Relaxed structures from a DFT study of the aqueous cleavage of the Ge-Ge bond of GeH2(GeH3)-GeH3 (a cluster model of germanium) by water; 3 further explicit waters

They can include metastable forms and fragments. Learned potentials proposed many of the starting structures.

The reactants' complex (3 Ge, 16 H and 4 O atoms, singlet), relaxed in B3LYP-D4 in a continuum of water:
23
pbc="F F F"
Ge -2.769 0.367 0.576
Ge -1.226 -1.45 0.071
Ge -0.701 -1.518 -2.308
O 0.564 1.733 1.993
O 0.555 1.835 -0.75
O 2.615 -0.096 1.88
O 2.539 -0.073 -0.872
H -2.481 1.586 -0.325
H -4.229 -0.071 0.335
H -2.637 0.82 2.048
H 0.071 -1.276 0.886
H -1.855 -2.796 0.5
H -1.781 -2.299 -3.086
H -0.635 -0.089 -2.886
H 0.663 -2.198 -2.56
H -0.262 1.337 2.311
H 1.891 0.566 2.02
H 0.455 1.799 1.011
H -0.267 1.49 -1.132
H 3.409 0.312 2.255
H 2.628 -0.163 0.109
H 1.225 1.121 -0.898
H 2.229 -0.938 -1.18

The products' complex (3 Ge, 16 H and 4 O atoms, singlet), relaxed in B3LYP-D4 in a continuum of water:
23
pbc="F F F"
Ge -1.834 -0.652 0.142
Ge -0.039 -1.724 -1.113
Ge -0.894 2.294 -2.607
O 0.571 0.554 2.876
O 1.551 -1.419 -0.247
O 1.724 1.243 0.467
O 1.246 -2.066 2.383
H -3.178 -0.838 -0.592
H -1.559 0.853 0.301
H -1.942 -1.289 1.542
H 0.118 -1.195 -2.554
H -0.125 -3.262 -1.116
H -0.765 3.07 -3.931
H -1.375 3.248 -1.5
H -1.903 1.147 -2.776
H 1.263 1.101 1.331
H -0.395 0.603 2.818
H 1.425 -1.92 1.417
H 1.669 -0.451 -0.078
H 1.085 1.718 -0.087
H 0.478 1.713 -2.224
H 2.1 -2.319 2.766
H 0.78 -0.409 2.783

An intermediate (3 Ge, 16 H and 4 O atoms, singlet), relaxed in B3LYP-D4 in a continuum of water:
23
pbc="F F F"
Ge 1.439 -0.754 -2.504
Ge 1.143 1.32 -1.265
Ge -2.056 -1.483 -0.668
O 0.428 0.677 3.072
O 0.959 -1.492 1.477
O -1.023 2.375 1.579
O -0.689 1.364 -0.745
H 0.37 -0.851 -3.603
H 2.84 -0.707 -3.141
H 1.341 -1.953 -1.549
H 1.254 2.617 -2.08
H 1.884 1.434 0.076
H -3.553 -1.748 -0.208
H -1.382 -2.502 0.362
H -2.051 -2.474 -1.908
H 0.654 -0.094 2.493
H 1.282 1.061 3.326
H 1.517 -1.264 0.716
H 0.123 -1.798 1.074
H -1.945 2.312 1.872
H -0.507 1.767 2.178
H -1.174 0.41 -0.742
H -0.855 1.782 0.185

An intermediate (3 Ge, 16 H and 4 O atoms, singlet), relaxed in B3LYP-D4 in a continuum of water:
23
pbc="F F F"
Ge 2.141 -0.263 -0.404
Ge 0.644 0.644 -2.1
Ge -1.555 -2.719 -0.722
O -0.623 -0.645 2.244
O 0.516 3.194 0.954
O -1.355 1.391 0.82
O -1.104 0.481 -1.501
H 1.814 -1.745 -0.151
H 3.601 -0.142 -0.884
H 1.987 0.514 0.918
H 0.767 2.162 -2.313
H 0.692 -0.11 -3.443
H -2.819 -3.697 -0.659
H -1.235 -2.864 0.852
H -0.516 -3.86 -1.14
H -0.838 -1.444 1.715
H 0.348 -0.635 2.286
H 1.368 2.729 0.995
H 0.496 3.753 1.748
H -0.642 2.107 0.916
H -1.074 0.607 1.411
H -1.327 -0.492 -1.37
H -1.285 1.032 -0.174

A reactant or product on its own (2 Ge, 6 H and 1 O atoms, singlet), relaxed in B3LYP-D4 in a continuum of water:
9
pbc="F F F"
O 1.021 1.671 0.957
Ge -0.526 0.808 0.47
Ge 0.019 -1.16 -0.861
H 1.632 1.067 1.407
H -1.287 0.465 1.771
H -1.271 1.908 -0.305
H 0.927 -2.103 -0.049
H -1.27 -1.915 -1.242
H 0.755 -0.741 -2.148
